Relaxed structures: Pm-3m MgAg(100) on I4/mmm MoSi2(001)

1 cell of MgAg(100) on 1 of MoSi2(001), with [001] along [100]; the film is strained by −2.7% and −2.7% in the plane and +4.3% along its normal. The learned potential PET-MAD placed the film on the substrate, for up to three pairs of terminations. DFT then relaxed up to 6 Å on each side of the interface, with the rest of the substrate held and the rest of the film rigid, and the same atoms of each slab alone.

The interface (4 Ag, 4 Mg, 3 Mo and 6 Si atoms), relaxed in r2SCAN+rVV10:
17
Lattice="3.1979 0 0 0 3.1979 0 0 0 38.4" pbc="T T F"
Si 1.601 1.596 7.351
Mo 0 3.196 8.591
Si 1.599 1.598 9.847
Si 0 0 11.15
Mo 1.599 1.599 12.422
Si 0 0 13.726
Si 1.6 1.597 15.04
Mo 0.001 3.196 16.324
Si 1.6 1.598 17.569
Mg 3.197 0 19.287
Ag 1.598 1.599 20.945
Mg 3.197 0.001 22.666
Ag 1.597 1.6 24.332
Mg 3.196 0.001 26.046
Ag 1.595 1.601 27.736
Mg 3.194 0.001 29.464
Ag 1.595 1.601 31.111

The strained slab of Pm-3m MgAg(100) alone (4 Ag and 4 Mg atoms), relaxed in r2SCAN+rVV10:
8
Lattice="3.1979 0 0 0 3.1979 0 0 0 25.6" pbc="T T F"
Mg 3.191 0.004 6.89
Ag 1.594 1.604 8.515
Mg 3.192 0.005 10.248
Ag 1.593 1.603 11.931
Mg 3.192 0.004 13.645
Ag 1.591 1.604 15.336
Mg 3.189 0.004 17.064
Ag 1.59 1.604 18.71

The interface (4 Ag, 4 Mg, 3 Mo and 6 Si atoms), relaxed in r2SCAN+rVV10:
17
Lattice="3.1979 0 0 0 3.1979 0 0 0 38.4" pbc="T T F"
Si 1.601 1.596 7.388
Mo 0 3.196 8.628
Si 1.599 1.598 9.884
Si 0 0 11.188
Mo 1.599 1.599 12.459
Si 3.198 0.001 13.761
Si 1.598 1.6 15.074
Mo 3.196 0.002 16.354
Si 1.598 1.599 17.601
Ag 0.012 3.167 19.355
Mg 1.61 1.571 21.045
Ag 0.01 3.17 22.708
Mg 1.609 1.572 24.389
Ag 0.01 3.171 26.103
Mg 1.609 1.572 27.783
Ag 0.01 3.172 29.51
Mg 1.608 1.572 31.134

The strained slab of Pm-3m MgAg(100) alone (4 Ag and 4 Mg atoms), relaxed in r2SCAN+rVV10:
8
Lattice="3.1979 0 0 0 3.1979 0 0 0 25.6" pbc="T T F"
Ag 0.012 3.17 6.886
Mg 1.611 1.571 8.538
Ag 0.012 3.17 10.287
Mg 1.612 1.571 11.96
Ag 0.013 3.17 13.675
Mg 1.611 1.57 15.354
Ag 0.012 3.171 17.082
Mg 1.61 1.57 18.705
